Relaxed structures from a DFT study of these cases:
- the reaction O-H* + Ru(tmm)(CO)3 → O-Ru(CO)3(tmm·H)* (Ru(tmm)(CO)3 = tricarbonyl(trimethylenemethane)ruthenium) at a full inhibitor layer of (dimethylamino)trimethylsilane (bound by SiMe3(NMe2) + H* → SiC3H9* + C2H7N; 2.0 per nm²), less one molecule per cell, on β-Si3N4(0001) with 6.0 OH and 6.0 NH per nm²
- tricarbonyl(trimethylenemethane)ruthenium adsorbed on a full inhibitor layer of (dimethylamino)trimethylsilane (bound by SiMe3(NMe2) + H* → SiC3H9* + C2H7N; 2.0 per nm²), less one molecule per cell, on β-Si3N4(0001) with 6.0 OH and 6.0 NH per nm²
- the reaction Ru(tmm)(CO)3 → Ru(tmm)(CO)2* + CO (Ru(tmm)(CO)3 = tricarbonyl(trimethylenemethane)ruthenium) at a full inhibitor layer of (dimethylamino)trimethylsilane (bound by SiMe3(NMe2) + H* → SiC3H9* + C2H7N; 2.0 per nm²), less one molecule per cell, on β-Si3N4(0001) with 6.0 OH and 6.0 NH per nm²
- the reaction O-H* + Ru(tmm)(CO)3 → O-Ru(CO)3(tmm·H)* (Ru(tmm)(CO)3 = tricarbonyl(trimethylenemethane)ruthenium) at a full inhibitor layer of (dimethylamino)trimethylsilane (bound by SiMe3(NMe2) + H* → SiC3H9* + C2H7N; 2.0 per nm²) on β-Si3N4(0001) with 6.0 OH and 6.0 NH per nm²
- the reaction Ru(tmm)(CO)3 → Ru(tmm)(CO)2* + CO (Ru(tmm)(CO)3 = tricarbonyl(trimethylenemethane)ruthenium) at a full inhibitor layer of (dimethylamino)trimethylsilane (bound by SiMe3(NMe2) + H* → SiC3H9* + C2H7N; 2.0 per nm²) on β-Si3N4(0001) with 6.0 OH and 6.0 NH per nm²
- tricarbonyl(trimethylenemethane)ruthenium adsorbed on a full inhibitor layer of (dimethylamino)trimethylsilane (bound by SiMe3(NMe2) + H* → SiC3H9* + C2H7N; 2.0 per nm²) on β-Si3N4(0001) with 6.0 OH and 6.0 NH per nm²

They can include metastable forms and reference structures, such as a clean host or a free molecule. Learned potentials proposed many of the starting structures, and made any amorphous part.

A slab (C13H58N60O12RuSi47), relaxed in r2SCAN+rVV10 with the first 60 atoms held:
191
Lattice="13.1581 0 0 -6.5791 11.3953 0 0 0 27.5" pbc="T T F"
H 10.907 0.976 6
H 6.859 1.361 6
H 1.971 1.461 6
H 4.328 4.775 6
H 0.28 5.159 6
H 8.55 5.26 6
H -2.251 8.573 6
H 6.859 8.958 6
H 1.971 9.058 6
H 4.546 1.866 6.36
H -0.657 2.727 6.36
H 9.269 3.005 6.359
H -2.033 5.664 6.36
H 5.922 6.525 6.36
H 2.689 6.803 6.359
H 4.546 9.463 6.36
H -0.657 10.323 6.36
H -3.89 10.602 6.359
N 8.772 0 7.197
Si 10.487 0.212 7.197
Si 7.731 1.379 7.197
Si 1.52 2.207 7.197
N -0.203 2.392 7.197
N 4.609 2.426 7.197
N 8.752 2.779 7.197
N 2.193 3.798 7.197
Si 3.908 4.011 7.197
Si 1.152 5.177 7.197
Si 8.099 6.006 7.197
N -1.97 6.225 7.197
N 6.376 6.191 7.197
N 2.173 6.577 7.197
N -4.386 7.597 7.197
Si -2.672 7.809 7.197
Si 7.731 8.975 7.197
Si 1.52 9.804 7.197
N -0.203 9.989 7.197
N 4.609 10.023 7.197
N -4.406 10.375 7.197
N 4.386 0 8.649
N 10.985 1.02 8.649
N 1.97 1.372 8.649
N 6.783 1.406 8.649
Si 5.059 1.591 8.649
Si -1.152 2.42 8.649
Si 9.251 3.586 8.649
N -2.193 3.799 8.649
N 4.406 4.818 8.649
N 0.203 5.205 8.649
N 8.549 5.171 8.649
Si -1.52 5.389 8.649
Si 5.427 6.218 8.649
Si 2.672 7.384 8.649
N 4.386 7.597 8.649
N -2.173 8.617 8.649
N 1.97 8.969 8.649
N 6.782 9.003 8.649
Si 5.059 9.188 8.649
Si -1.152 10.017 8.649
Si -3.908 11.183 8.649
N 8.771 0.002 10.119
Si 10.492 0.2 10.101
Si 7.739 1.393 10.095
Si 1.51 2.213 10.093
N -0.217 2.394 10.096
N 4.614 2.413 10.102
N 8.768 2.789 10.097
N 2.193 3.803 10.125
Si 3.914 4.004 10.123
Si 1.159 5.189 10.101
Si 8.089 6.006 10.094
N -1.956 6.209 10.105
N 6.361 6.19 10.104
N 2.185 6.587 10.092
N 8.771 7.597 10.115
Si -2.668 7.793 10.099
Si 7.738 8.984 10.097
Si 1.507 9.807 10.091
N -0.219 9.989 10.095
N 4.617 10.008 10.102
N -4.4 10.386 10.093
N 1.971 1.385 11.535
N 6.795 1.435 11.542
N 8.577 5.188 11.531
Si 2.673 7.398 11.547
N 1.971 8.977 11.531
N 6.795 9.012 11.55
Si -3.915 11.199 11.549
N 10.989 0.999 11.556
Si 5.073 1.581 11.56
Si -1.152 2.403 11.564
Si 9.254 3.604 11.553
N 4.408 4.785 11.597
N 0.227 5.228 11.56
Si -1.494 5.384 11.572
Si 5.423 6.187 11.574
N 4.388 7.588 11.647
N -2.18 8.596 11.552
Si 5.077 9.171 11.561
Si -1.166 9.998 11.555
N -2.198 11.389 11.65
N -2.187 3.795 11.669
N -0.128 2.421 12.92
N 6.432 6.158 12.943
N -0.146 10.004 12.909
N -4.406 10.319 12.95
Si 10.485 0.22 13.016
Si 7.722 1.338 13.005
Si 1.552 2.225 12.998
N 4.573 2.407 12.999
N 8.753 2.729 12.965
Si 1.17 5.137 13.023
Si 8.113 6.011 12.994
N -1.995 6.249 12.99
N 2.198 6.523 12.957
Si -2.683 7.826 13.015
Si 7.719 8.937 13.017
Si 1.53 9.82 12.983
N 4.575 10.031 12.982
Si 3.951 4.022 13.115
N 8.773 7.588 13.142
N 2.205 11.391 13.139
N 2.229 3.792 13.184
H 4.03 1.769 13.583
H 9.547 2.617 13.594
H -2.49 5.624 13.627
H 3.005 6.402 13.567
H 4.065 9.404 13.605
H -3.628 10.237 13.6
H -0.569 2.796 13.75
H 5.901 5.864 13.767
H -0.59 10.331 13.757
H 1.843 0.395 14.132
H 5.93 1.873 14.078
H 8.522 4.211 14.127
H 1.852 8.01 14.1
H -0.556 5.769 14.18
H 6.006 9.577 14.169
O 10.961 1.095 14.295
O 2.043 1.338 14.285
O 6.719 1.326 14.293
O 0.204 5.179 14.342
O 8.642 5.166 14.295
O -2.222 8.718 14.292
O 2.012 8.959 14.285
O 6.762 8.984 14.338
O 4.471 4.841 14.404
H 4.72 7.433 14.802
H 3.054 7.103 15.386
C 4.057 7.4 15.666
Si 11.04 1.13 15.953
H 10.376 3.533 15.95
C 6.766 3.576 16.02
Si -2.222 8.706 15.954
H 0.31 0.678 16.085
H -1.029 3.353 16.056
H -2.989 6.358 16.136
H 3.986 8.414 16.074
H 0.201 9.235 16.106
H -0.765 10.708 16.131
O 7.834 3.209 16.18
H 6.598 6.835 16.193
H -4.677 9.028 16.186
H -3.835 10.577 16.194
H 8.598 0.782 16.266
H -1.226 6.444 16.273
H 5.986 10.568 16.27
H 2.89 10.656 16.318
C 3.97 2.704 16.428
C 11.175 2.936 16.395
Ru 5.028 4.316 16.397
C 12.57 0.236 16.523
C -2.16 6.941 16.548
C -3.779 9.541 16.539
C -0.725 9.673 16.488
C 9.512 0.309 16.63
O 3.434 1.733 16.686
C 4.559 6.527 16.756
C 5.949 6.341 16.909
H 2.579 5.821 17.164
H 11.123 3.083 17.477
C 3.616 5.756 17.474
H 12.662 0.311 17.611
H -2.24 6.901 17.638
H -3.812 9.569 17.632
H -0.656 9.711 17.578
H 9.5 0.335 17.723
H 6.39 6.161 17.882
C 5.461 3.882 18.145
H 3.763 5.521 18.521
O 5.723 3.594 19.221

A slab (C6H52N60O9Si47), relaxed in r2SCAN+rVV10 with the first 60 atoms held:
174
Lattice="13.1581 0 0 -6.5791 11.3953 0 0 0 25" pbc="T T F"
H 10.907 0.976 6
H 6.859 1.361 6
H 1.971 1.461 6
H 4.328 4.775 6
H 0.28 5.159 6
H 8.55 5.26 6
H -2.251 8.573 6
H 6.859 8.958 6
H 1.971 9.058 6
H 4.546 1.866 6.36
H -0.657 2.727 6.36
H 9.269 3.005 6.359
H -2.033 5.664 6.36
H 5.922 6.525 6.36
H 2.689 6.803 6.359
H 4.546 9.463 6.36
H -0.657 10.323 6.36
H -3.89 10.602 6.359
N 8.772 0 7.197
Si 10.487 0.212 7.197
Si 7.731 1.379 7.197
Si 1.52 2.207 7.197
N -0.203 2.392 7.197
N 4.609 2.426 7.197
N 8.752 2.779 7.197
N 2.193 3.798 7.197
Si 3.908 4.011 7.197
Si 1.152 5.177 7.197
Si 8.099 6.006 7.197
N -1.97 6.225 7.197
N 6.376 6.191 7.197
N 2.173 6.577 7.197
N -4.386 7.597 7.197
Si -2.672 7.809 7.197
Si 7.731 8.975 7.197
Si 1.52 9.804 7.197
N -0.203 9.989 7.197
N 4.609 10.023 7.197
N -4.406 10.375 7.197
N 4.386 0 8.649
N 10.985 1.02 8.649
N 1.97 1.372 8.649
N 6.783 1.406 8.649
Si 5.059 1.591 8.649
Si -1.152 2.42 8.649
Si 9.251 3.586 8.649
N -2.193 3.799 8.649
N 4.406 4.818 8.649
N 0.203 5.205 8.649
N 8.549 5.171 8.649
Si -1.52 5.389 8.649
Si 5.427 6.218 8.649
Si 2.672 7.384 8.649
N 4.386 7.597 8.649
N -2.173 8.617 8.649
N 1.97 8.969 8.649
N 6.782 9.003 8.649
Si 5.059 9.188 8.649
Si -1.152 10.017 8.649
Si -3.908 11.183 8.649
N 8.77 0.001 10.116
Si 10.489 0.204 10.102
Si 7.737 1.39 10.099
Si 1.509 2.211 10.097
N -0.219 2.395 10.098
N 4.615 2.407 10.101
N 8.764 2.79 10.096
N 2.193 3.801 10.121
Si 3.915 3.995 10.1
Si 1.159 5.191 10.101
Si 8.083 6.006 10.097
N -1.965 6.207 10.104
N 6.358 6.196 10.099
N 2.189 6.588 10.097
N 8.769 7.595 10.12
Si -2.668 7.796 10.102
Si 7.739 8.987 10.096
Si 1.508 9.806 10.095
N -0.22 9.985 10.099
N 4.617 10.011 10.1
N -4.394 10.387 10.097
N 1.972 1.385 11.54
N 6.798 1.427 11.549
N 8.519 5.17 11.547
N 1.977 8.979 11.535
N 6.797 9.026 11.545
N 10.984 1.003 11.556
Si 5.078 1.579 11.565
Si -1.156 2.405 11.566
Si 9.245 3.598 11.559
N 4.423 4.79 11.55
N 0.221 5.233 11.555
Si -1.499 5.385 11.571
Si 5.415 6.204 11.561
Si 2.67 7.399 11.559
N -2.183 8.595 11.557
Si 5.076 9.189 11.563
Si -1.157 9.992 11.568
Si -3.909 11.202 11.556
N 10.964 3.798 11.665
N 4.391 7.598 11.663
N -2.191 11.386 11.662
N -0.133 2.408 12.923
N -0.134 9.98 12.925
Si 10.48 0.233 13.024
Si 7.723 1.338 13.017
Si 1.548 2.219 13.009
N 4.578 2.44 12.975
N 8.752 2.725 12.964
Si 3.903 4.019 13.022
Si 1.152 5.148 13.026
Si 8.111 6.01 13.01
N -2.011 6.245 12.987
N 6.409 6.217 12.97
N 2.187 6.525 12.963
Si -2.685 7.826 13.025
Si 7.729 8.951 13.007
Si 1.546 9.807 13.001
N 4.581 10.045 12.986
N -4.407 10.331 12.962
N 2.202 11.387 13.138
N 2.209 3.799 13.16
N 8.767 7.589 13.15
H 4.109 1.819 13.634
H 9.536 2.634 13.607
H -2.486 5.617 13.635
H 2.962 6.431 13.619
H 6.109 6.941 13.623
H 4.071 9.421 13.613
H -3.633 10.25 13.619
H -0.581 2.756 13.762
H -0.586 10.288 13.777
H 1.849 0.428 14.206
H 6.028 1.969 14.233
H 8.449 4.206 14.179
H 5.286 5.21 14.222
H -0.57 5.769 14.192
H 1.895 8.02 14.201
H 5.986 9.541 14.159
O 10.941 1.119 14.295
O 6.768 1.348 14.34
O 2.061 1.372 14.312
O 4.374 4.888 14.321
O 0.181 5.166 14.335
O 8.621 5.158 14.31
O -2.224 8.724 14.292
O 6.73 8.922 14.301
O 2.085 8.97 14.302
Si 10.96 1.184 15.962
H -1.268 3.494 15.975
H 10.122 3.529 16
Si -2.225 8.731 15.961
H 0.24 0.807 16.139
H 0.223 9.112 16.124
H -4.657 9.229 16.144
H -0.648 10.645 16.129
H -3.119 6.426 16.154
H -3.696 10.716 16.187
H 8.522 0.855 16.269
H -1.351 6.429 16.293
H 2.792 10.71 16.297
H 5.945 10.673 16.3
C 11.001 2.999 16.378
C -0.676 9.612 16.489
C -3.731 9.673 16.517
C 12.505 0.34 16.56
C 9.431 0.358 16.618
C -2.262 6.971 16.562
H 11.017 3.146 17.461
H 12.578 0.407 17.649
H -3.789 9.69 17.608
H -0.614 9.652 17.579
H 9.425 0.372 17.711
H -2.343 6.938 17.651

A slab (C13H58N60O12RuSi47), relaxed in r2SCAN+rVV10 with the first 60 atoms held:
191
Lattice="13.1581 0 0 -6.5791 11.3953 0 0 0 27.5" pbc="T T F"
H 10.907 0.976 6
H 6.859 1.361 6
H 1.971 1.461 6
H 4.328 4.775 6
H 0.28 5.159 6
H 8.55 5.26 6
H -2.251 8.573 6
H 6.859 8.958 6
H 1.971 9.058 6
H 4.546 1.866 6.36
H -0.657 2.727 6.36
H 9.269 3.005 6.359
H -2.033 5.664 6.36
H 5.922 6.525 6.36
H 2.689 6.803 6.359
H 4.546 9.463 6.36
H -0.657 10.323 6.36
H -3.89 10.602 6.359
N 8.772 0 7.197
Si 10.487 0.212 7.197
Si 7.731 1.379 7.197
Si 1.52 2.207 7.197
N -0.203 2.392 7.197
N 4.609 2.426 7.197
N 8.752 2.779 7.197
N 2.193 3.798 7.197
Si 3.908 4.011 7.197
Si 1.152 5.177 7.197
Si 8.099 6.006 7.197
N -1.97 6.225 7.197
N 6.376 6.191 7.197
N 2.173 6.577 7.197
N -4.386 7.597 7.197
Si -2.672 7.809 7.197
Si 7.731 8.975 7.197
Si 1.52 9.804 7.197
N -0.203 9.989 7.197
N 4.609 10.023 7.197
N -4.406 10.375 7.197
N 4.386 0 8.649
N 10.985 1.02 8.649
N 1.97 1.372 8.649
N 6.783 1.406 8.649
Si 5.059 1.591 8.649
Si -1.152 2.42 8.649
Si 9.251 3.586 8.649
N -2.193 3.799 8.649
N 4.406 4.818 8.649
N 0.203 5.205 8.649
N 8.549 5.171 8.649
Si -1.52 5.389 8.649
Si 5.427 6.218 8.649
Si 2.672 7.384 8.649
N 4.386 7.597 8.649
N -2.173 8.617 8.649
N 1.97 8.969 8.649
N 6.782 9.003 8.649
Si 5.059 9.188 8.649
Si -1.152 10.017 8.649
Si -3.908 11.183 8.649
N 8.771 0.001 10.111
Si 10.489 0.203 10.101
Si 7.74 1.389 10.097
Si 1.507 2.211 10.096
N -0.219 2.398 10.098
N 4.618 2.408 10.102
N 8.763 2.791 10.097
N 2.194 3.802 10.123
Si 3.916 3.994 10.098
Si 1.16 5.191 10.1
Si 8.082 6.005 10.098
N -1.966 6.206 10.104
N 6.356 6.194 10.102
N 2.19 6.587 10.098
N 8.769 7.594 10.118
Si -2.669 7.794 10.102
Si 7.74 8.986 10.094
Si 1.508 9.806 10.094
N -0.219 9.982 10.099
N 4.619 10.012 10.1
N -4.395 10.386 10.095
N 1.973 1.385 11.537
N 6.801 1.422 11.546
N 1.978 8.98 11.534
N 6.8 9.021 11.546
N 10.982 1.003 11.553
Si 5.084 1.572 11.563
Si -1.161 2.405 11.564
Si 9.24 3.6 11.561
N 4.421 4.789 11.557
N 0.22 5.233 11.553
N 8.508 5.17 11.553
Si -1.502 5.384 11.572
Si 5.412 6.207 11.563
Si 2.672 7.403 11.557
N -2.185 8.591 11.558
Si 5.08 9.191 11.563
Si -1.159 9.986 11.567
Si -3.904 11.203 11.551
N 10.959 3.798 11.664
N 4.391 7.601 11.66
N -2.188 11.383 11.653
N -0.137 2.405 12.921
N -0.137 9.976 12.924
Si 10.481 0.233 13.023
Si 7.727 1.333 13.013
Si 1.541 2.208 13.006
N 4.577 2.43 12.969
N 8.744 2.726 12.963
Si 3.889 3.991 13.002
Si 1.153 5.152 13.018
Si 8.098 6.007 13.019
N -2.013 6.241 12.988
N 6.387 6.212 12.992
N 2.194 6.522 12.959
Si -2.689 7.822 13.029
Si 7.74 8.957 13.004
Si 1.543 9.809 12.999
N 4.587 10.048 12.984
N -4.394 10.329 12.953
N 8.76 7.584 13.146
N 2.205 11.383 13.124
N 2.201 3.794 13.158
H 9.523 2.643 13.615
H -2.486 5.612 13.638
H 2.953 6.469 13.637
H 6.096 6.959 13.626
H 4.085 9.418 13.611
H -3.629 10.263 13.621
H 4.149 1.808 13.654
H -0.593 2.72 13.768
H -0.592 10.254 13.784
H 1.835 0.428 14.232
H 8.421 4.209 14.208
H 5.27 5.259 14.153
H -0.563 5.783 14.199
H 1.875 8.031 14.218
H 6.019 9.585 14.162
O 10.937 1.121 14.293
O 6.798 1.31 14.349
O 2.054 1.371 14.313
H 6.091 1.969 14.349
O 4.391 4.854 14.321
O 0.191 5.181 14.334
O 8.608 5.158 14.317
O -2.226 8.715 14.295
O 2.075 8.978 14.306
O 6.757 8.961 14.307
C 4.505 7.807 15.634
H 1.465 3.793 15.831
H -1.268 3.535 15.917
Si 10.969 1.224 15.96
H 10.12 3.574 15.953
Si -2.236 8.73 15.97
H 0.253 0.906 16.102
H -4.613 9.453 16.117
H -0.472 10.476 16.13
H 2.012 6.172 16.24
H -3.336 6.509 16.167
H 0.234 8.855 16.182
H -3.508 10.847 16.152
H 8.536 0.895 16.306
C 11.002 3.049 16.334
H -1.574 6.362 16.314
H 2.807 10.75 16.324
H 6.003 10.753 16.31
C 12.539 0.422 16.549
O 4.577 8.466 16.546
C -0.615 9.459 16.508
C -3.653 9.817 16.493
C 9.451 0.399 16.641
C 4.888 2.579 16.615
Ru 4.192 4.316 16.559
C -2.438 6.982 16.573
C 2.077 3.535 16.684
O 5.176 1.483 16.841
H 2.03 2.507 17.021
C 5.787 5.227 17.005
C 2.62 5.865 17.087
H 11.027 3.22 17.413
O 6.731 5.753 17.405
H 12.633 0.514 17.635
C 2.426 4.553 17.612
H -0.578 9.525 17.599
H -3.72 9.855 17.583
H 9.461 0.415 17.734
H -2.526 6.964 17.663
H 2.948 6.649 17.757
C 3.438 4.16 18.563
H 3.411 3.151 18.958
H 3.828 4.911 19.241

A slab (C12H58N60O11RuSi47), relaxed in r2SCAN+rVV10 with the first 60 atoms held:
189
Lattice="13.1581 0 0 -6.5791 11.3953 0 0 0 27.5" pbc="T T F"
H 10.907 0.976 6
H 6.859 1.361 6
H 1.971 1.461 6
H 4.328 4.775 6
H 0.28 5.159 6
H 8.55 5.26 6
H -2.251 8.573 6
H 6.859 8.958 6
H 1.971 9.058 6
H 4.546 1.866 6.36
H -0.657 2.727 6.36
H 9.269 3.005 6.359
H -2.033 5.664 6.36
H 5.922 6.525 6.36
H 2.689 6.803 6.359
H 4.546 9.463 6.36
H -0.657 10.323 6.36
H -3.89 10.602 6.359
N 8.772 0 7.197
Si 10.487 0.212 7.197
Si 7.731 1.379 7.197
Si 1.52 2.207 7.197
N -0.203 2.392 7.197
N 4.609 2.426 7.197
N 8.752 2.779 7.197
N 2.193 3.798 7.197
Si 3.908 4.011 7.197
Si 1.152 5.177 7.197
Si 8.099 6.006 7.197
N -1.97 6.225 7.197
N 6.376 6.191 7.197
N 2.173 6.577 7.197
N -4.386 7.597 7.197
Si -2.672 7.809 7.197
Si 7.731 8.975 7.197
Si 1.52 9.804 7.197
N -0.203 9.989 7.197
N 4.609 10.023 7.197
N -4.406 10.375 7.197
N 4.386 0 8.649
N 10.985 1.02 8.649
N 1.97 1.372 8.649
N 6.783 1.406 8.649
Si 5.059 1.591 8.649
Si -1.152 2.42 8.649
Si 9.251 3.586 8.649
N -2.193 3.799 8.649
N 4.406 4.818 8.649
N 0.203 5.205 8.649
N 8.549 5.171 8.649
Si -1.52 5.389 8.649
Si 5.427 6.218 8.649
Si 2.672 7.384 8.649
N 4.386 7.597 8.649
N -2.173 8.617 8.649
N 1.97 8.969 8.649
N 6.782 9.003 8.649
Si 5.059 9.188 8.649
Si -1.152 10.017 8.649
Si -3.908 11.183 8.649
N 8.771 0.001 10.113
Si 10.489 0.204 10.102
Si 7.739 1.389 10.099
Si 1.507 2.21 10.098
N -0.22 2.398 10.099
N 4.617 2.406 10.101
N 8.761 2.792 10.098
N 2.195 3.801 10.125
Si 3.916 3.992 10.094
Si 1.159 5.19 10.101
Si 8.086 6.007 10.095
N -1.965 6.207 10.104
N 6.36 6.198 10.098
N 2.19 6.587 10.097
N 8.769 7.596 10.116
Si -2.668 7.795 10.101
Si 7.74 8.988 10.094
Si 1.508 9.806 10.095
N -0.22 9.983 10.1
N 4.616 10.011 10.1
N -4.397 10.389 10.098
N 1.971 1.388 11.543
N 6.798 1.416 11.548
N 4.426 4.791 11.547
N 8.513 5.171 11.549
N 1.977 8.979 11.535
N 6.796 9.022 11.544
N 10.982 1.004 11.555
Si 5.082 1.568 11.561
Si -1.163 2.407 11.566
Si 9.237 3.597 11.565
N 0.221 5.231 11.556
Si -1.502 5.384 11.572
Si 5.414 6.21 11.553
Si 2.669 7.403 11.556
N -2.185 8.593 11.557
Si 5.076 9.194 11.563
Si -1.158 9.987 11.569
Si -3.91 11.204 11.558
N 10.957 3.799 11.665
N 4.391 7.601 11.665
N -2.192 11.38 11.658
N -0.137 2.42 12.92
N -0.138 9.97 12.928
Si 10.477 0.236 13.025
Si 7.719 1.335 13.021
Si 1.54 2.217 13.014
N 4.571 2.427 12.962
N 8.733 2.727 12.963
Si 3.898 3.991 12.992
Si 1.152 5.148 13.024
Si 8.113 6.011 13.009
N -2.012 6.245 12.985
N 6.396 6.215 12.986
N 2.191 6.522 12.958
Si -2.689 7.825 13.025
Si 7.73 8.957 13.004
Si 1.544 9.808 13.002
N 4.58 10.049 12.983
N -4.411 10.336 12.965
N 8.76 7.591 13.13
N 2.2 11.384 13.131
N 2.212 3.8 13.172
H 9.49 2.677 13.642
H -2.478 5.616 13.64
H 2.962 6.448 13.62
H 6.137 6.992 13.599
H 4.076 9.424 13.614
H -3.644 10.265 13.632
H 4.154 1.805 13.652
H -0.594 2.731 13.768
H -0.593 10.258 13.785
H 5.35 5.296 13.986
H 1.824 0.44 14.246
H -0.562 5.775 14.208
H 1.868 8.027 14.218
H 5.996 9.542 14.179
O 10.942 1.115 14.297
O 2.034 1.384 14.327
H 8.396 4.276 14.349
O 4.48 4.888 14.256
O 0.193 5.175 14.341
O 8.646 5.211 14.326
O -2.234 8.711 14.299
O 6.728 8.907 14.295
O 2.084 8.972 14.305
O 6.784 1.307 14.355
H 6.102 1.993 14.378
Si 10.974 1.194 15.965
H -1.104 3.438 15.957
H 10.288 3.583 15.958
Si -2.224 8.683 15.973
H 0.232 0.677 16.13
H 2.188 5.632 16.146
H -2.986 6.326 16.134
H 0.204 9.158 16.146
H -0.73 10.661 16.129
H -4.678 8.97 16.209
H -3.851 10.54 16.216
H 8.524 0.993 16.277
H -1.218 6.421 16.276
H 4.237 7.067 16.284
H 5.852 10.596 16.323
H 2.72 10.807 16.334
C 4.296 2.406 16.393
C 11.129 3.008 16.354
Ru 4.675 4.243 16.401
C 6.524 3.937 16.503
C -2.158 6.912 16.543
C -0.716 9.632 16.498
C 12.473 0.267 16.562
C 9.407 0.458 16.634
O 4.109 1.278 16.557
C -3.789 9.503 16.553
O 7.638 3.706 16.702
C 2.619 5.014 16.927
C 4.612 6.4 17.056
H 11.135 3.174 17.435
H 1.962 4.268 17.353
H 12.56 0.348 17.649
H 5.491 6.736 17.591
H -2.239 6.867 17.633
H -3.816 9.53 17.646
H -0.663 9.689 17.588
H 9.401 0.496 17.727
C 3.698 5.52 17.705
C 4.35 4.511 18.511
H 3.735 3.746 18.972
H 5.235 4.792 19.07
